Relaxed structures: Fm-3m KBr(110) on F-43m YPtSb(110)

3 cells of KBr(110) on 3 of YPtSb(110), with [1-1-2] along [1-1-2]; the film is strained by +0.3% and +0.3% in the plane and −0.2% along its normal. The learned potential PET-MAD placed the film on the substrate, for up to three pairs of terminations. DFT then relaxed up to 6 Å on each side of the interface, with the rest of the substrate held and the rest of the film rigid, and the same atoms of each slab alone.

The interface (24 Br, 24 K, 30 Pt, 30 Sb and 30 Y atoms), relaxed in r2SCAN+rVV10:
138
Lattice="4.6425 6.5655 0 -9.285 6.5655 0 0 0 53.76" pbc="T T F"
Sb -6.965 6.561 6.741
Sb -2.322 6.561 6.741
Sb 2.32 6.561 6.741
Y -2.319 3.272 6.841
Y -6.962 9.838 6.841
Y -2.319 9.838 6.841
Pt -4.64 4.957 7.036
Pt 0.002 4.957 7.036
Pt -4.64 11.523 7.036
Pt -2.324 1.679 9.145
Pt -6.966 8.244 9.145
Pt -2.324 8.244 9.145
Y 0 0.022 9.165
Sb -0.001 3.266 9.171
Y -4.642 6.588 9.165
Y 0 6.588 9.165
Sb -4.643 9.832 9.171
Sb -0.001 9.832 9.171
Y -2.321 3.283 11.483
Y 2.321 3.283 11.483
Pt -4.643 4.924 11.483
Pt 0 4.924 11.483
Sb -6.964 6.566 11.483
Sb -2.321 6.566 11.483
Sb 2.321 6.565 11.483
Y -2.321 9.848 11.483
Pt -4.643 11.49 11.483
Y 0 0 13.804
Pt -2.321 1.641 13.804
Sb -4.643 3.283 13.804
Sb 0 3.283 13.804
Y -4.643 6.566 13.804
Y 0 6.566 13.804
Pt -6.964 8.207 13.804
Pt -2.321 8.207 13.804
Sb -4.643 9.848 13.804
Y -2.321 3.283 16.125
Y 2.321 3.283 16.125
Pt -4.643 4.924 16.125
Pt 0 4.924 16.125
Sb -6.964 6.566 16.125
Sb -2.321 6.566 16.125
Sb 2.321 6.565 16.125
Y -2.321 9.848 16.125
Pt -4.643 11.49 16.125
Y 0 0 18.447
Pt -2.321 1.641 18.447
Sb -4.643 3.283 18.447
Sb 0 3.283 18.447
Y -4.643 6.566 18.447
Y 0 6.566 18.447
Pt -6.964 8.207 18.447
Pt -2.321 8.207 18.447
Sb -4.643 9.848 18.447
Y -2.321 3.283 20.768
Y 2.321 3.283 20.768
Pt -4.643 4.924 20.768
Pt 0 4.924 20.768
Sb -6.964 6.566 20.768
Sb -2.321 6.566 20.768
Sb 2.321 6.565 20.768
Y -2.321 9.848 20.768
Pt -4.643 11.49 20.768
Y 0 0 23.089
Pt -2.321 1.641 23.089
Sb -4.643 3.283 23.089
Sb 0 3.283 23.089
Y -4.643 6.566 23.089
Y 0 6.566 23.089
Pt -6.964 8.207 23.089
Pt -2.321 8.207 23.089
Sb -4.643 9.848 23.089
Y -2.318 3.292 25.425
Pt -4.625 5.005 25.433
Pt -0.002 4.97 25.376
Sb 2.321 6.536 25.412
Sb -2.337 6.553 25.377
Y -6.965 9.836 25.443
Y -2.32 9.899 25.371
Pt -4.667 11.542 25.401
Sb -6.956 6.525 25.468
Pt -2.317 8.291 27.432
Pt 2.277 8.213 27.521
Pt -6.954 8.153 27.586
Y -0.074 6.576 27.654
Sb -4.634 3.322 27.821
Sb 0.037 3.258 27.84
Y 4.56 6.519 27.768
Y -4.543 6.573 27.823
Sb -4.641 9.872 27.789
Br -2.113 6.176 29.759
Br 3.439 6.406 30.6
K -1.878 9.448 30.633
K -7.541 7.516 30.87
K 0.596 4.986 30.951
Br -4.692 8.285 31.218
K -2.042 1.822 33.107
Br -6.678 5.119 33.089
K -3.525 6.203 33.127
Br -0.405 7.337 33.123
K -5.125 10.676 33.139
Br 0.988 2.945 33.261
Br -2.785 4.051 35.447
K 0.31 5.146 35.447
Br 3.405 6.24 35.447
K -7.428 7.334 35.447
Br -4.333 8.428 35.447
K -1.238 9.523 35.447
K -2.012 1.863 37.757
Br 1.083 2.957 37.757
Br -6.654 5.146 37.757
K -3.559 6.24 37.757
Br -0.464 7.334 37.757
K -5.107 10.617 37.757
Br -2.785 4.051 40.067
K 0.31 5.146 40.067
Br 3.405 6.24 40.067
K -7.428 7.334 40.067
Br -4.333 8.428 40.067
K -1.238 9.523 40.067
K -2.012 1.863 42.378
Br 1.083 2.957 42.378
Br -6.654 5.146 42.378
K -3.559 6.24 42.378
Br -0.464 7.334 42.378
K -5.107 10.617 42.378
Br -2.78 4.055 44.696
K 0.317 5.147 44.735
Br 3.41 6.244 44.696
K -7.42 7.335 44.735
Br -4.328 8.432 44.696
K -1.23 9.524 44.735
K -2.009 1.863 46.899
K -3.556 6.24 46.899
K -5.104 10.617 46.899
Br 1.089 2.958 46.958
Br -6.648 5.146 46.958
Br -0.458 7.335 46.958

The strained slab of Fm-3m KBr(110) alone (24 Br and 24 K atoms), relaxed in r2SCAN+rVV10:
48
Lattice="4.6425 6.5655 0 -9.285 6.5655 0 0 0 30.24" pbc="T T F"
Br -2.795 4.029 7.075
K 0.288 5.143 7.146
Br 3.39 6.22 7.073
K -7.459 7.331 7.133
Br -4.349 8.413 7.064
K -1.256 9.518 7.139
K -2.029 1.842 9.307
Br -6.678 5.142 9.344
K -3.578 6.228 9.294
K -5.121 10.599 9.296
Br 1.063 2.953 9.355
Br -0.491 7.331 9.354
Br -2.81 4.042 11.665
K 0.285 5.137 11.665
Br 3.38 6.231 11.665
K -7.452 7.325 11.665
Br -4.357 8.419 11.665
K -1.262 9.514 11.665
K -2.036 1.854 13.975
Br 1.059 2.948 13.975
Br -6.679 5.137 13.975
K -3.584 6.231 13.975
Br -0.489 7.325 13.975
K -5.131 10.608 13.975
Br -2.81 4.042 16.285
K 0.285 5.137 16.285
Br 3.38 6.231 16.285
K -7.452 7.325 16.285
Br -4.357 8.419 16.285
K -1.262 9.514 16.285
K -2.036 1.854 18.596
Br 1.059 2.948 18.596
Br -6.679 5.137 18.596
K -3.584 6.231 18.596
Br -0.489 7.325 18.596
K -5.131 10.608 18.596
Br -2.805 4.046 20.914
Br 3.385 6.235 20.914
Br -4.352 8.423 20.914
K 0.293 5.138 20.953
K -7.445 7.327 20.953
K -1.255 9.515 20.953
K -2.033 1.855 23.117
K -3.581 6.232 23.117
K -5.128 10.609 23.117
Br 1.065 2.949 23.176
Br -6.673 5.138 23.176
Br -0.483 7.326 23.176
